Relaxed point defects in Lu4Zr3O12 (P-1)

Each is one defect in a periodic cell, named by the atoms that it adds and removes. Nearby atoms may have rearranged, and its site needn't be the most stable one. Unless it was free, the lattice is the bulk crystal's, which may come from another functional.

O in place of one Zr atom (Lu16O49Zr11, charge -6), loosely relaxed in r2SCAN:
76
Lattice="7.2976 -6.2011 0.0135 7.2701 1.2657 -6.2237 3.2008 11.1422 6.2092" pbc="T T T"
Lu 11.735 -3.313 -5.42
O 10.2 -1.632 -5.081
O 8.44 2.661 -4.397
Zr 8.293 -1.609 -4.263
Zr 14.642 -1.945 -4.185
Lu 11.539 -0.178 -3.864
O 7.401 0.121 -3.936
O 10.686 1.81 -3.559
O 11.273 -4.298 -3.484
O 12.569 -2.047 -3.48
O 13.616 3.134 -2.813
O 8.421 -2.914 -2.653
O 9.675 -0.543 -2.741
Lu 8.591 1.413 -2.68
O 8.476 5.505 -2.678
Lu 14.698 1.253 -2.483
Lu 9.369 -4.89 -2.437
O 7.196 3.083 -2.272
Zr 11.626 2.824 -2.047
O 12.409 0.821 -1.913
Zr 5.137 2.765 -1.896
O 11.125 7.113 -1.921
O 5.662 0.82 -1.844
O 9.769 2.874 -1.172
O 15.92 2.798 -1.144
O 10.595 -3.267 -1.049
O 6.913 -1.602 -1.019
Lu 9.098 -1.563 -0.944
Lu 8.064 4.456 -0.823
Lu 14.501 4.565 -0.803
O 12.274 4.309 -0.692
O 2.196 0.397 -0.582
O 8.201 0.632 -0.459
O 11.23 10.096 -0.48
O 5.814 4.302 -0.448
O 7.235 6.64 -0.39
O 13.409 6.743 -0.43
Zr 6.239 -0.001 0.004
Zr 5.243 6.217 0.003
Zr 11.492 6.155 -0.039
O 6.411 -3.765 0.314
O 4.406 -0.781 0.323
O 10.557 -0.384 0.305
O 9.546 5.568 0.354
O 15.659 5.742 0.482
O 5.453 1.88 0.623
O 11.862 1.906 0.582
Lu 3.023 1.718 0.823
Lu 9.616 1.713 0.766
O 10.842 7.845 0.845
Lu 8.629 7.864 0.846
O 9.081 -2.498 1.03
O 7.056 9.475 1.006
O 8.034 3.31 1.088
O 11.834 5.275 1.846
O 6.573 -0.887 1.9
Zr 6.139 3.331 1.908
Zr 12.552 3.349 1.951
O 5.391 5.341 1.956
Lu 3.01 4.915 2.358
Lu 9.289 4.9 2.447
Lu 8.373 11.05 2.405
O 9.247 0.616 2.616
O 10.399 3.039 2.639
O 8.089 6.723 2.568
O 9.285 9.056 2.585
O 4.119 3.078 2.726
O 5.228 8.084 3.412
O 6.41 10.431 3.407
O 7.404 4.294 3.492
Lu 6.343 6.269 3.77
O 10.277 5.986 4
Zr 3.221 7.865 4.194
Zr 9.448 7.791 4.303
O 7.5 7.718 4.975
Lu 6.018 9.467 5.366

O in place of one Zr atom (Lu16O49Zr11, charge -5, atomic moments summing to 0.9 μB), loosely relaxed in r2SCAN:
76
Lattice="7.2976 -6.2011 0.0135 7.2701 1.2657 -6.2237 3.2008 11.1422 6.2092" pbc="T T T"
Lu 11.744 -3.327 -5.428
O 10.211 -1.622 -5.082
O 8.403 2.618 -4.478
Zr 8.294 -1.607 -4.273
Zr 14.648 -1.907 -4.176
Lu 11.523 -0.165 -3.865
O 7.397 0.12 -3.94
O 11.263 -4.289 -3.495
O 12.571 -2.038 -3.522
O 10.636 1.815 -3.536
O 13.616 3.137 -2.788
O 9.668 -0.554 -2.74
Lu 8.575 1.396 -2.674
O 8.478 5.509 -2.684
O 8.408 -2.912 -2.649
Lu 9.358 -4.879 -2.46
Lu 14.697 1.257 -2.481
O 7.221 3.112 -2.331
Zr 11.616 2.829 -2.027
O 12.398 0.825 -1.924
O 5.686 0.855 -1.852
Zr 5.135 2.792 -1.928
O 11.134 7.117 -1.924
O 9.756 2.875 -1.164
O 10.593 -3.31 -1.054
O 15.924 2.795 -1.136
O 6.876 -1.622 -0.994
Lu 9.086 -1.569 -0.939
Lu 8.065 4.46 -0.821
Lu 14.501 4.56 -0.799
O 12.272 4.311 -0.689
O 2.149 0.382 -0.549
O 8.193 0.621 -0.471
O 5.807 4.305 -0.492
O 11.235 10.089 -0.463
O 7.231 6.642 -0.391
O 13.412 6.742 -0.429
Zr 6.232 0.015 -0.002
Zr 12.535 0.013 0.006
Zr 11.491 6.154 -0.04
O 6.46 -3.79 0.293
O 4.348 -0.69 0.323
O 10.553 -0.39 0.303
O 9.543 5.574 0.357
O 15.67 5.747 0.481
O 5.467 1.882 0.648
O 11.863 1.905 0.587
Lu 9.615 1.71 0.765
Lu 8.628 7.859 0.843
Lu 3.062 1.726 0.85
O 10.844 7.842 0.852
O 9.103 -2.518 1.035
O 7.056 9.484 1.029
O 8.033 3.313 1.091
O 11.84 5.269 1.845
O 6.57 -0.914 1.883
Zr 6.15 3.326 1.936
O 5.403 5.337 1.949
Zr 12.553 3.344 1.963
Lu 3.025 4.918 2.361
Lu 9.295 4.887 2.444
Lu 8.368 11.059 2.408
O 9.245 0.613 2.617
O 10.405 3.03 2.642
O 8.122 6.733 2.6
O 9.289 9.066 2.577
O 4.117 3.069 2.729
O 5.247 8.096 3.441
O 6.403 10.462 3.449
O 7.413 4.295 3.499
Lu 6.347 6.262 3.771
O 10.3 5.969 4.009
Zr 3.216 7.86 4.198
Zr 9.455 7.781 4.251
O 7.522 7.716 4.995
Lu 6.026 9.407 5.367
